Relaxed point defects in Ba3Sn2As4 (P21/c)

Each is one defect in a periodic cell, named by the atoms that it adds and removes. Nearby atoms may have rearranged, and its site needn't be the most stable one. Unless it was free, the lattice is the bulk crystal's, which may come from another functional.

Cs in place of one Ba atom (As48Ba35CsSn24, charge +1), relaxed in r2SCAN+rVV10:
108
Lattice="-11.0922 0 7.3584 2.0397 0 14.701 0 19.899 0" pbc="T T T"
As -0.386 13.614 1.555
As -0.758 8.876 1.846
As -1.195 3.68 2.033
As -1.168 19.279 2.581
Sn -3.14 2.394 3.344
Ba -4.096 18.271 3.544
Ba -3.601 8.725 3.626
Ba -3.192 13.572 3.623
Ba 0.19 6.316 3.737
Sn 0.104 17.491 4.012
Sn -4.327 4.737 4.45
As -1.978 0.5 4.741
As -6.087 13.982 5.278
As -1.896 16.245 5.304
As -2.265 11.009 5.51
As -6.287 8.647 5.555
As -6.488 18.621 5.667
As -6.484 3.946 5.777
As -2.639 6.273 5.784
Sn -0.188 14.724 6.618
Sn -8.253 14.773 6.638
Ba -4.883 1.197 7.119
Sn -4.632 7.489 7.18
Ba -5.078 11.231 7.262
Ba -9.411 3.61 7.401
Ba -1.209 3.675 7.407
Ba -0.953 8.658 7.448
Ba -4.697 16.258 7.38
Ba -0.847 18.625 7.423
Ba -9.031 8.652 7.456
Sn -9.475 12.405 7.533
Sn -1.404 12.373 7.536
Ba -9.104 18.737 7.521
Sn -5.853 5.127 8.075
As -7.481 1.251 8.915
As 0.498 15.878 8.926
As -7.642 15.958 8.942
As -3.376 13.574 8.954
As 0.245 1.272 9.206
As -3.778 8.884 9.184
As -7.824 11.243 9.159
As 0.253 11.236 9.175
As -3.704 18.864 9.166
As -4.075 3.642 9.364
As -8.005 5.93 9.454
As 0.055 5.978 9.468
Sn -1.649 15.074 10.278
Sn -9.813 15.158 10.257
Sn -6.076 2.458 10.736
Ba -6.556 18.634 10.883
Ba 1.476 18.589 10.915
Ba -6.629 8.741 10.962
Ba 1.474 8.754 10.961
Ba -6.239 13.57 10.959
Ba -2.462 1.309 11.126
Cs -9.997 1.688 11.133
Ba -2.865 6.336 11.082
Ba -2.44 11.146 11.098
Ba -10.515 11.153 11.085
Sn -2.857 17.449 11.171
Sn -7.33 4.806 11.789
Sn 0.665 4.81 11.792
As -4.882 16.256 12.52
As -1.025 13.947 12.622
As -9.157 13.969 12.557
As -5.327 1.105 12.816
As -1.234 18.618 12.843
As -9.301 8.669 12.916
As -1.223 8.678 12.875
As -5.301 10.99 12.868
As -9.218 18.505 12.923
As -1.503 4.01 13.12
As -5.651 6.335 13.132
As -9.442 4.157 13.29
Sn -3.254 14.685 13.877
Sn 0.414 7.518 14.519
Ba -8.154 1.217 14.648
Ba -0.137 1.261 14.631
Sn -7.602 7.578 14.554
Ba -0.018 11.235 14.608
Ba -8.115 11.268 14.61
Ba -7.663 16.216 14.649
Ba 0.272 16.269 14.674
Ba -3.993 18.709 14.657
Ba -4.406 3.639 14.777
Ba -3.941 8.647 14.808
Sn -4.436 12.349 14.887
Sn -0.839 5.184 15.428
Sn -8.801 5.263 15.571
As -2.621 15.831 16.181
As -6.399 13.554 16.313
As -2.858 1.241 16.539
As -2.746 11.242 16.515
As -6.739 8.955 16.56
As -6.768 18.823 16.556
As -7.194 3.63 16.883
As -2.961 5.918 16.85
Sn -4.733 15.088 17.65
Sn -9.217 2.445 18.225
Ba -9.206 13.57 18.343
Ba -5.548 1.296 18.522
Ba -5.858 6.326 18.452
Ba -5.422 11.16 18.477
Sn -5.99 17.451 18.606
As -7.962 16.283 20.037
As -8.378 1.033 20.245
As -8.285 11.014 20.23
As -8.701 6.302 20.481

Cs in place of one Ba atom (As96Ba71CsSn48, charge -1), relaxed in r2SCAN+rVV10:
216
Lattice="10.1144 0 14.6958 0 19.899 0 -19.1669 0 7.3636" pbc="T T T"
As -0.354 13.59 1.574
As -0.768 8.881 1.833
As -0.743 18.825 1.837
As -4.8 1.273 1.866
As -5.013 5.979 2.106
As -1.241 3.642 2.179
Sn -6.726 15.091 2.941
Sn 1.345 15.093 2.933
Sn -3.181 2.448 3.529
Ba -3.6 8.738 3.62
Ba -3.175 13.588 3.61
Ba -3.558 18.609 3.578
Ba 0.564 1.311 3.737
Ba -7.914 6.312 3.741
Ba 0.2 6.301 3.706
Ba -7.481 11.148 3.732
Ba 0.593 11.141 3.716
Ba -7.528 1.293 3.772
Sn -7.959 17.447 3.853
Sn 0.122 17.454 3.851
Sn -4.394 4.808 4.429
As 1.977 13.924 5.25
As -6.093 13.925 5.257
As -9.939 16.261 5.264
As -1.862 16.261 5.258
As -10.341 1.076 5.521
As -2.272 1.063 5.522
As -6.29 8.661 5.549
As 1.784 8.66 5.543
As -10.324 11.027 5.51
As -2.25 11.022 5.507
As -6.298 18.605 5.482
As 1.77 18.605 5.491
As -14.359 8.654 5.56
As -14.518 3.988 5.756
As -6.535 3.989 5.794
As 1.592 3.985 5.765
As -10.703 6.333 5.772
As -2.662 6.305 5.766
Sn -16.31 14.755 6.62
Sn -8.234 14.759 6.616
Sn -0.16 14.759 6.611
Sn -12.705 7.479 7.198
Sn -4.635 7.493 7.18
Sn 3.44 7.499 7.179
Ba -13.193 1.208 7.316
Ba -5.115 1.207 7.297
Ba 2.964 1.202 7.291
Ba -13.141 11.227 7.263
Ba -5.066 11.235 7.258
Ba 3.003 11.24 7.25
Ba -12.771 16.266 7.296
Ba -4.688 16.263 7.288
Ba 3.385 16.265 7.283
Cs -17.583 3.641 7.394
Ba -9.434 3.642 7.424
Ba -1.328 3.635 7.392
Ba -9.032 8.661 7.449
Ba -0.956 8.653 7.437
Ba -17.066 18.707 7.414
Ba -8.991 18.707 7.404
Ba -0.917 18.706 7.401
Ba -17.11 8.646 7.455
Sn -17.538 12.399 7.531
Sn -9.464 12.401 7.527
Sn -1.388 12.401 7.522
Sn -13.954 5.128 8.095
Sn -5.878 5.145 8.098
Sn 2.21 5.14 8.084
As -11.444 13.587 8.934
As -3.371 13.587 8.93
As 4.698 13.597 8.923
As -15.679 15.915 8.937
As -7.6 15.922 8.932
As 0.471 15.922 8.929
As -7.801 1.294 9.226
As 0.269 1.294 9.221
As -11.836 8.884 9.199
As -3.773 8.876 9.194
As 4.297 8.884 9.192
As -15.883 11.241 9.165
As -7.806 11.245 9.161
As 0.266 11.24 9.156
As -11.818 18.815 9.196
As -3.759 18.823 9.188
As 4.314 18.82 9.184
As -15.815 1.183 9.289
As -4.163 3.64 9.44
As 3.909 3.639 9.444
As 0.066 5.97 9.444
As -12.238 3.634 9.459
As -8.014 5.977 9.459
As -16.009 6.052 9.505
Sn -9.739 15.084 10.293
Sn -1.669 15.089 10.288
Sn 6.404 15.094 10.281
Sn 1.929 2.452 10.849
Sn -14.218 2.43 10.876
Sn -6.145 2.457 10.855
Ba -6.578 18.613 10.936
Ba 1.498 18.614 10.929
Ba -6.622 8.747 10.978
Ba 1.454 8.745 10.971
Ba -14.673 8.766 10.995
Ba -14.275 13.585 10.966
Ba -6.193 13.589 10.966
Ba 1.877 13.59 10.962
Ba -14.633 18.575 10.971
Ba -10.54 1.289 11.13
Ba -2.468 1.293 11.122
Ba 5.612 1.294 11.118
Ba -10.935 6.308 11.094
Ba -2.849 6.308 11.088
Ba 5.236 6.311 11.082
Ba -10.498 11.147 11.085
Ba -2.424 11.148 11.08
Ba 5.645 11.16 11.07
Sn -10.963 17.44 11.207
Sn -2.9 17.445 11.202
Sn 5.172 17.45 11.203
Sn -15.416 4.821 11.772
Sn -7.378 4.811 11.771
Sn 0.697 4.807 11.763
As -9.103 13.913 12.608
As -1.039 13.924 12.607
As 7.038 13.931 12.599
As -12.943 16.242 12.614
As -4.879 16.26 12.612
As 3.189 16.257 12.608
As -9.31 18.598 12.841
As -1.241 18.605 12.83
As 6.83 18.61 12.828
As -13.341 1.067 12.901
As -5.286 1.079 12.871
As 2.783 1.075 12.866
As -9.309 8.655 12.904
As -1.237 8.658 12.895
As 6.806 8.686 12.886
As -13.345 11.03 12.87
As -5.268 11.023 12.862
As 2.799 11.026 12.856
As -9.515 3.979 13.128
As -1.446 3.98 13.125
As 6.643 3.988 13.125
As -5.673 6.311 13.125
As 2.401 6.31 13.116
As -13.73 6.32 13.163
Sn -11.245 14.744 13.961
Sn -3.18 14.757 13.969
Sn 4.898 14.759 13.959
Sn -7.657 7.49 14.541
Sn 0.42 7.494 14.528
Sn 8.479 7.51 14.499
Ba 8.054 1.231 14.649
Ba -8.087 11.233 14.616
Ba -0.013 11.236 14.609
Ba 8.059 11.244 14.599
Ba -7.702 16.252 14.639
Ba 0.366 16.262 14.64
Ba 8.45 16.274 14.628
Ba -8.134 1.2 14.658
Ba -0.06 1.202 14.654
Ba -12.435 3.637 14.766
Ba -4.365 3.638 14.786
Ba 3.729 3.635 14.758
Ba -12.049 8.668 14.81
Ba -3.977 8.655 14.804
Ba 4.093 8.659 14.795
Ba -12.01 18.69 14.759
Ba -3.931 18.706 14.762
Ba 4.145 18.703 14.751
Sn -12.489 12.41 14.88
Sn -4.408 12.399 14.88
Sn 3.666 12.403 14.871
Sn -0.808 5.139 15.441
Sn -8.888 5.131 15.453
Sn 7.255 5.154 15.454
As -6.388 13.583 16.288
As 1.685 13.588 16.282
As -10.618 15.898 16.275
As -2.546 15.923 16.283
As 5.53 15.92 16.276
As -6.789 8.874 16.548
As 1.275 8.88 16.542
As -2.751 11.24 16.511
As 5.32 11.243 16.506
As -10.834 11.26 16.51
As -6.769 18.807 16.518
As 1.294 18.819 16.533
As -10.84 1.296 16.553
As -2.748 1.298 16.581
As -7.198 3.627 16.813
As 0.907 3.634 16.775
As -11.034 5.957 16.799
As -2.94 5.973 16.806
Sn -4.692 15.096 17.644
Sn -9.189 2.412 18.224
Sn -1.079 2.466 18.202
Ba -9.634 18.554 18.234
Ba -1.567 8.745 18.331
Ba -9.665 8.781 18.299
Ba -9.212 13.586 18.323
Ba -1.145 13.59 18.316
Ba -1.525 18.623 18.287
Ba -5.443 11.141 18.438
Ba -5.51 1.299 18.491
Ba -5.878 6.295 18.472
Sn -5.931 17.451 18.555
Sn -10.372 4.82 19.126
Sn -2.288 4.819 19.127
As -4.054 13.922 19.958
As -7.899 16.252 19.964
As -8.353 0.902 20.126
As -8.29 11.023 20.214
As -4.263 18.604 20.179
As -8.726 6.431 20.406

One Sn vacancy (As48Ba36Sn23), relaxed in r2SCAN+rVV10:
107
Lattice="-11.0922 0 7.3584 -9.0524 0 22.0594 -22.1844 19.899 14.7168" pbc="T T T"
As -6.484 3.981 5.757
Ba -5.117 1.192 7.294
Ba -9.405 3.63 7.403
As -7.802 1.289 9.215
As -11.819 8.864 9.191
As -12.223 3.611 9.454
Sn -14.214 2.437 10.866
Ba -14.655 8.78 10.985
Ba -10.547 1.206 11.124
Ba -10.896 6.294 11.083
Sn -15.425 4.817 11.763
As -17.187 13.925 12.591
As -13.355 1.073 12.891
As -17.346 8.668 12.881
As -9.505 3.971 13.114
As -13.72 6.33 13.119
Sn -19.315 14.774 13.986
Sn -15.71 7.493 14.529
Ba -8.134 1.182 14.636
Ba -16.104 11.241 14.572
Ba -12.415 3.638 14.763
Ba -20.1 8.666 14.773
Sn -20.56 12.418 14.884
Sn -16.946 5.132 15.44
As -22.487 13.599 16.346
As -14.837 8.883 16.534
As -18.852 11.23 16.469
As -10.819 1.286 16.573
As -22.897 18.73 16.614
As -15.245 3.627 16.795
As -19.087 5.971 16.797
Sn -20.577 14.782 17.884
Sn -17.227 2.436 18.203
Ba -17.686 8.749 18.314
Ba -25.34 13.611 18.313
Ba -13.909 6.304 18.434
Ba -21.545 11.114 18.36
Ba -25.677 18.562 18.352
Ba -13.553 1.271 18.487
Sn -21.948 17.22 18.555
Sn -18.449 4.798 19.113
As -23.957 16.142 20.133
As -16.368 1.071 20.226
As -20.374 8.679 20.245
As -24.322 11.137 20.218
As -28.49 18.618 20.162
As -12.501 3.961 20.481
As -16.742 6.307 20.463
As -22.237 14.889 21.41
Sn -18.727 7.478 21.868
Ba -11.123 1.128 22.046
Ba -19.132 11.173 22.014
Ba -26.908 16.275 22.001
Ba -15.413 3.625 22.123
Ba -23.12 8.713 22.137
Ba -31.169 18.668 22.124
Sn -23.477 12.59 22.197
Sn -19.965 5.127 22.79
As -25.53 13.592 23.608
As -29.771 15.959 23.616
As -21.895 11.327 23.833
As -13.817 1.249 23.945
As -17.875 8.871 23.885
As -25.947 18.828 23.915
As -18.261 3.626 24.144
As -22.098 5.986 24.149
Sn -23.94 15.083 25.071
Ba -28.279 13.596 25.534
Sn -20.248 2.442 25.556
Ba -28.78 18.6 25.645
Ba -20.725 8.772 25.68
Ba -16.589 1.256 25.802
Ba -16.929 6.307 25.779
Ba -24.588 11.15 25.779
Sn -25.148 17.451 25.952
Sn -21.463 4.811 26.465
As -23.251 13.916 27.352
As -27.135 16.248 27.38
As -19.393 1.057 27.569
As -23.404 8.674 27.602
As -27.47 11.069 27.558
As -31.503 18.594 27.558
As -19.762 6.33 27.808
Sn -25.383 14.772 28.711
Sn -21.744 7.499 29.225
Ba -30.029 16.25 29.328
Ba -22.168 11.258 29.35
Ba -26.147 8.671 29.493
Ba -34.19 18.68 29.467
Sn -26.595 12.406 29.599
Sn -22.96 5.13 30.151
As -28.602 13.582 30.983
As -32.944 15.853 30.989
As -24.941 11.23 31.226
As -29.024 18.762 31.226
As -25.098 5.99 31.507
Sn -26.887 15.089 32.349
Ba -31.807 18.601 33.013
Ba -27.626 11.161 33.15
Ba -31.414 13.598 33.06
Sn -28.123 17.438 33.261
As -30.093 16.263 34.675
As -30.477 11.024 34.927
As -34.548 18.576 34.93
Ba -32.87 16.224 36.748
Ba -37.236 18.684 36.854
As -35.828 15.937 38.371
